Relaxed crystal structures

YClF2 (Cmcm), relaxed in r2SCAN:
{"group": "Cmcm", "cell": {"a": 3.724, "b": 9.859, "c": 6.859}, "sites": [["Y", "4c", 0, 0.2392, 0.25], ["Cl", "4c", 0, 0.9546, 0.25], ["F", "8f", 0, 0.3187, 0.5676]]}

Sr2ClF3 (P-3m1), relaxed in r2SCAN:
{"group": "P-3m1", "cell": {"a": 4.171, "c": 6.95}, "sites": [["Sr", "2d", "1/3", "2/3", 0.3025], ["Cl", "1a", 0, 0, 0], ["F", "2d", "1/3", "2/3", 0.6678], ["F", "1b", 0, 0, 0.5]]}

SiClF3 (R3m), relaxed in r2SCAN:
{"group": "R3m", "cell": {"a": 8.109, "c": 5.665}, "sites": [["Si", "3a", 0, 0, 0], ["Cl", "3a", 0, 0, 0.3515], ["F", "9b", 0.1038, -0.1038, -0.0994]]}

HfClF3 (I4mm), relaxed in r2SCAN:
{"group": "I4mm", "cell": {"a": 4.121, "c": 11.24}, "sites": [["Hf", "2a", 0, 0, 0], ["Cl", "2a", 0, 0, 0.2098], ["F", "2a", 0, 0, -0.168], ["F", "4b", 0, 0.5, -0.0043]]}

LaClF2 (Cmcm), relaxed in r2SCAN:
{"group": "Cmcm", "cell": {"a": 4.03, "b": 10.324, "c": 7.209}, "sites": [["La", "4c", 0, 0.2316, 0.25], ["Cl", "4c", 0, 0.9484, 0.25], ["F", "8f", 0, 0.3199, 0.5655]]}

GeClF3 (R3m), relaxed in r2SCAN:
{"group": "R3m", "cell": {"a": 8.087, "c": 5.769}, "sites": [["Ge", "3a", 0, 0, 0], ["Cl", "3a", 0, 0, 0.3594], ["F", "9b", 0.112, -0.112, -0.1172]]}
